Relaxed structures from a DFT study of one Sn atom on free-standing monolayer 1H-NbS2 with one S vacancy in the upper face

They can include metastable forms and reference structures, such as a clean host or a free molecule. Learned potentials proposed many of the starting structures, and made any amorphous part.

A slab (Nb16S31Sn), relaxed in rev-vdW-DF2:
48
Lattice="13.3287 0 0 -6.6643 11.543 0 0 0 17" pbc="T T F"
S 11.636 2.911 6.43
S 1.668 2.962 6.405
S 8.331 8.629 6.448
S -3.267 11.511 6.407
S 5.005 2.896 6.529
S 0.003 5.787 6.489
S -1.652 8.646 6.496
S 4.983 8.636 6.468
S 1.667 8.653 6.493
S 3.301 11.54 6.458
S 6.617 11.526 6.487
S 6.67 0.005 6.563
S 8.315 2.897 6.559
S 3.342 5.772 6.564
S 6.66 5.761 6.56
S 9.98 5.766 6.575
Nb 1.709 0.987 7.792
Nb 11.608 1.01 7.95
Nb -0.028 3.842 8.013
Nb -3.342 9.598 8.013
Nb 3.338 9.622 8.046
Nb 6.679 9.569 7.96
Nb 4.97 0.983 8.078
Nb 8.38 0.971 8.102
Nb 3.328 3.804 8.084
Nb 6.649 3.838 8.132
Nb 10.03 3.797 8.109
Nb -1.629 6.734 8.083
Nb 1.635 6.756 8.088
Nb 5.02 6.76 8.11
Nb 8.303 6.763 8.112
Nb 0.022 9.573 8.086
S 6.651 0.005 9.625
S -1.603 2.808 9.634
S 1.59 2.778 9.572
S -0.001 5.721 9.64
S 3.328 5.756 9.633
S 9.991 5.767 9.635
S -1.709 8.675 9.63
S 5.042 8.744 9.618
S -5.033 8.75 9.629
S -3.456 11.534 9.567
S 3.431 11.538 9.616
S 4.977 2.877 9.677
S 8.335 2.885 9.675
S 6.661 5.777 9.682
S 1.696 8.673 9.661
Sn 0.685 0.376 10.595

A slab (Nb16S31Sn), relaxed in rev-vdW-DF2:
48
Lattice="13.3287 0 0 -6.6643 11.543 0 0 0 17" pbc="T T F"
S 3.352 0.011 6.428
S 9.968 0.01 6.427
S -1.682 2.959 6.411
S 1.68 2.967 6.417
S -4.988 8.643 6.423
S 4.975 8.635 6.425
S 4.997 2.919 6.518
S 8.317 2.921 6.527
S 0.006 5.805 6.475
S 3.339 5.79 6.545
S 6.657 5.77 6.524
S 9.983 5.792 6.549
S -1.664 8.682 6.486
S 1.666 8.679 6.475
S 6.656 11.527 6.525
S 6.662 0.034 6.552
Nb 1.682 1.052 7.883
Nb 11.63 1.051 7.895
Nb 6.655 9.529 7.931
Nb -0.007 3.877 8.011
Nb -3.358 9.642 8.009
Nb 3.353 9.644 8.016
Nb 4.952 1.012 8.069
Nb 8.396 1.003 8.075
Nb 3.319 3.836 8.08
Nb 10.025 3.818 8.076
Nb 6.655 3.858 8.106
Nb -1.624 6.761 8.065
Nb 1.638 6.777 8.069
Nb 5.021 6.769 8.084
Nb 8.292 6.767 8.077
Nb 0.022 9.592 8.069
S 3.201 0.023 9.569
S 6.661 0.031 9.599
S 10.121 0.017 9.585
S -1.617 2.866 9.64
S 1.611 2.865 9.628
S -3.343 5.794 9.605
S 0.003 5.761 9.629
S 3.333 5.793 9.619
S -1.712 8.707 9.614
S 1.707 8.703 9.635
S 5.034 8.746 9.6
S -5.044 8.752 9.592
S 4.982 2.904 9.661
S 8.334 2.909 9.652
S 6.66 5.793 9.659
Sn 0.004 0.887 10.589

A slab (Nb16S31Sn), relaxed in rev-vdW-DF2:
48
Lattice="13.3287 0 0 -6.6643 11.543 0 0 0 17" pbc="T T F"
Sn 11.816 0.873 6.122
S 3.359 0 7.681
S 6.653 0.012 7.749
S 1.687 2.908 7.674
S 5.003 2.896 7.71
S 8.303 2.901 7.708
S -1.679 2.955 7.673
S 0.01 5.766 7.716
S 6.658 5.762 7.71
S 9.98 5.775 7.749
S -4.985 8.633 7.681
S 4.99 8.628 7.674
S -1.679 8.665 7.721
S 1.676 8.651 7.716
S 3.265 11.519 7.673
S 3.344 5.765 7.754
S -6.624 11.519 8.089
Nb 4.961 1.006 9.295
Nb 8.338 1.001 9.29
Nb 1.854 1.066 9.272
Nb 11.502 1.054 9.315
Nb 0.023 3.835 9.268
Nb 3.339 3.805 9.293
Nb 9.966 3.821 9.29
Nb 6.653 3.854 9.279
Nb -1.646 6.735 9.288
Nb 1.654 6.741 9.294
Nb 5.039 6.749 9.293
Nb 8.273 6.744 9.295
Nb 6.668 9.404 9.273
Nb -3.352 9.63 9.279
Nb 0.009 9.6 9.289
Nb 3.354 9.605 9.269
S 6.66 0.009 10.826
S -0.001 5.743 10.85
S 3.341 5.766 10.826
S 9.986 5.77 10.826
S -1.683 8.667 10.849
S 10.001 -0.001 10.859
S -1.663 2.882 10.859
S 1.648 2.876 10.877
S 5.012 2.896 10.866
S 8.318 2.893 10.856
S 6.662 5.754 10.866
S -4.999 8.667 10.878
S 1.691 8.672 10.851
S 4.998 8.677 10.878
S -3.341 11.538 10.877

A slab (Nb16S31Sn), relaxed in rev-vdW-DF2:
48
Lattice="13.3287 0 0 -6.6643 11.543 0 0 0 17" pbc="T T F"
Sn -5.297 10.753 6.155
S 9.95 0.006 7.64
S 1.675 2.906 7.627
S 11.634 2.923 7.639
S -4.962 8.615 7.581
S 4.985 8.638 7.627
S -3.277 11.532 7.581
S 6.665 0.02 7.704
S 5.011 2.902 7.654
S 8.312 2.897 7.658
S -0.006 5.754 7.675
S 3.335 5.77 7.698
S 6.657 5.752 7.655
S 9.98 5.761 7.704
S -1.663 8.655 7.675
S 1.678 8.671 7.675
S 13.282 0.026 8.213
Nb 4.987 1.012 9.243
Nb 1.861 1.101 9.248
Nb -0.01 3.825 9.232
Nb 3.347 3.811 9.237
Nb 6.657 3.852 9.227
Nb -1.658 6.732 9.247
Nb 1.647 6.745 9.241
Nb 5.036 6.739 9.237
Nb 8.281 6.719 9.244
Nb 6.64 9.381 9.248
Nb -3.323 9.613 9.228
Nb 0.006 9.612 9.248
Nb 3.347 9.64 9.232
Nb 8.35 1.014 9.25
Nb 11.417 1.104 9.252
Nb 9.962 3.804 9.25
S 6.655 0.019 10.784
S -1.663 2.907 10.845
S 1.656 2.889 10.834
S 5.006 2.899 10.813
S 8.3 2.903 10.824
S 0.002 5.751 10.805
S 3.338 5.767 10.775
S 6.656 5.758 10.813
S 9.976 5.77 10.784
S -4.986 8.657 10.802
S -1.682 8.667 10.801
S 1.684 8.665 10.805
S 4.99 8.664 10.834
S -3.326 11.531 10.802
S 3.315 11.53 10.844

A slab (Nb16S31Sn), relaxed in rev-vdW-DF2:
48
Lattice="13.3287 0 0 -6.6643 11.543 0 0 0 17" pbc="T T F"
Sn -0.005 1.583 6.155
S 3.356 0.008 7.622
S 9.966 0.01 7.614
S 1.68 2.949 7.576
S 5.019 2.905 7.646
S 8.302 2.907 7.648
S -1.689 2.955 7.568
S 6.661 5.773 7.647
S -4.982 8.63 7.64
S 4.981 8.632 7.641
S 6.66 0.017 7.686
S 0.001 5.787 7.662
S 3.351 5.778 7.697
S 9.973 5.78 7.693
S -1.682 8.669 7.673
S 1.682 8.669 7.669
S 6.662 11.503 8.222
Nb 4.973 1.008 9.229
Nb 8.349 1.008 9.226
Nb 1.891 1.07 9.243
Nb 11.432 1.076 9.232
Nb 3.372 3.825 9.235
Nb 9.953 3.829 9.232
Nb -0.009 3.868 9.217
Nb 6.656 3.869 9.22
Nb -1.664 6.737 9.239
Nb 1.662 6.744 9.241
Nb 5.053 6.74 9.247
Nb 8.27 6.738 9.246
Nb -3.349 9.634 9.23
Nb 0.004 9.616 9.232
Nb 3.35 9.642 9.225
Nb 6.669 9.348 9.259
S 3.337 0.003 10.83
S 6.663 0.022 10.768
S 9.993 0.006 10.824
S -1.665 2.909 10.79
S 1.653 2.91 10.791
S 5.014 2.901 10.806
S 8.31 2.901 10.8
S 0 5.761 10.795
S 3.341 5.768 10.777
S 6.662 5.754 10.827
S 9.982 5.767 10.777
S -4.974 8.658 10.846
S -1.675 8.674 10.795
S 1.679 8.678 10.796
S 4.971 8.666 10.841

A slab (Nb16S31Sn), relaxed in rev-vdW-DF2:
48
Lattice="13.3287 0 0 -6.6643 11.543 0 0 0 17" pbc="T T F"
S 8.056 2.718 6.109
S -3.264 6.096 6.146
S -0.095 11.451 6.44
S 3.285 0.007 6.505
S 4.934 2.862 6.509
S 6.639 5.744 6.455
S -5.038 8.726 6.459
S -1.636 8.706 6.483
S 1.639 2.877 6.642
S 0.063 5.684 6.623
S 3.366 5.759 6.587
S 1.72 8.643 6.605
S 4.996 8.694 6.603
S -1.611 2.967 6.658
S 10.088 0.074 6.771
Nb 9.647 4.041 7.186
Nb 8.326 6.727 7.943
Nb 8.148 0.82 7.959
Nb 6.69 3.76 7.988
Nb -1.651 6.782 7.989
Nb 4.988 0.956 8.077
Nb 3.378 3.854 8.148
Nb 5.066 6.698 8.125
Nb 6.753 9.434 8.142
Nb -3.339 9.622 8.074
Nb -0.013 9.578 8.115
S 12.894 0.229 8.208
Nb 1.853 0.984 8.158
Nb 1.725 6.713 8.171
Nb 3.329 9.567 8.209
Nb 0.066 3.803 8.328
Nb 10.92 1.834 8.613
S 8.714 2.876 9.244
S 10.031 5.568 9.273
S 6.64 0 9.646
S 5.105 2.859 9.644
S 6.785 5.686 9.571
S -1.686 8.6 9.639
S -0.046 5.797 9.703
S 3.417 5.756 9.71
S 1.647 8.622 9.729
S 8.385 8.552 9.663
S -3.303 11.496 9.712
S 1.791 2.829 9.778
S 5.034 8.643 9.761
S 3.151 11.457 9.934
S -1.247 2.776 10.417
Sn 12.24 0.057 10.891

A slab (Nb16S31Sn), relaxed in rev-vdW-DF2:
48
Lattice="13.3287 0 0 -6.6643 11.543 0 0 0 17" pbc="T T F"
S -6.017 11.266 6.325
S 2.781 11.4 6.669
Sn 11.773 0.265 7.021
S 5.003 8.615 7.01
S -3.203 11.516 7.036
S 6.595 0.034 7.13
S 8.394 8.502 7.054
S -1.607 8.573 7.131
S 1.629 8.576 7.134
S 1.633 2.927 7.179
S -0.003 5.739 7.238
S 3.346 5.705 7.215
S 6.631 5.749 7.239
S 9.997 5.656 7.245
S 4.93 2.924 7.281
S 8.32 2.929 7.275
S 11.658 2.74 7.676
Nb 6.792 9.733 8.435
Nb 1.643 0.834 8.455
Nb 3.347 9.689 8.535
Nb -3.305 9.592 8.583
Nb 8.232 0.965 8.717
Nb 4.948 6.761 8.747
Nb 0.012 9.642 8.686
Nb 5 0.944 8.756
Nb 3.23 3.853 8.847
Nb -1.701 6.704 8.768
Nb 1.705 6.721 8.763
Nb 8.344 6.703 8.755
Nb 6.636 3.846 8.857
Nb 0.07 3.91 8.892
Nb 9.906 3.889 8.981
Nb 12.213 1.218 9.665
S 10.094 0.135 10.093
S 8.242 8.789 10.133
S 5.095 8.903 10.088
S -3.462 11.511 10.144
S -1.681 8.698 10.237
S 1.751 8.749 10.206
S 6.62 5.854 10.328
S -0.013 11.539 10.305
S 1.347 2.426 10.367
S 8.237 2.844 10.439
S 4.891 2.856 10.358
S 3.34 5.809 10.362
S -3.375 5.885 10.42
S 0.035 5.872 10.368
S -1.715 3.251 10.675

A slab (Nb16S31Sn), relaxed in rev-vdW-DF2:
48
Lattice="13.3287 0 0 -6.6643 11.543 0 0 0 17" pbc="T T F"
Sn 1.508 0.88 6.121
S 9.954 0.002 7.682
S 5.004 2.899 7.706
S 8.303 2.897 7.719
S 11.624 2.908 7.676
S 1.662 2.954 7.683
S -0.018 5.767 7.721
S 6.651 5.763 7.714
S 4.972 8.634 7.684
S 8.324 8.629 7.675
S -1.685 8.653 7.724
S 1.666 8.664 7.716
S -3.279 11.518 7.68
S 6.657 0.014 7.752
S 3.333 5.772 7.751
S 9.969 5.767 7.756
S 6.607 11.52 8.068
Nb 1.803 1.047 9.319
Nb 4.978 1.003 9.296
Nb 8.352 0.998 9.299
Nb 11.468 1.067 9.272
Nb -0.048 3.835 9.272
Nb 3.351 3.824 9.296
Nb 9.972 3.807 9.294
Nb 6.646 3.857 9.283
Nb -1.663 6.735 9.297
Nb 1.638 6.743 9.292
Nb 5.032 6.747 9.299
Nb 8.271 6.747 9.294
Nb 6.655 9.414 9.271
Nb -3.369 9.6 9.273
Nb -0.001 9.598 9.292
Nb 3.341 9.636 9.277
S 6.65 0.009 10.832
S 3.326 5.77 10.833
S 9.969 5.768 10.827
S -1.7 8.672 10.849
S 1.645 2.88 10.858
S 4.992 2.893 10.868
S 8.296 2.897 10.864
S 11.659 2.876 10.878
S -0.01 5.745 10.853
S 6.649 5.757 10.869
S 1.674 8.669 10.857
S 4.987 8.675 10.876
S 8.314 8.675 10.879
S -3.351 11.541 10.86
S 3.331 11.539 10.877
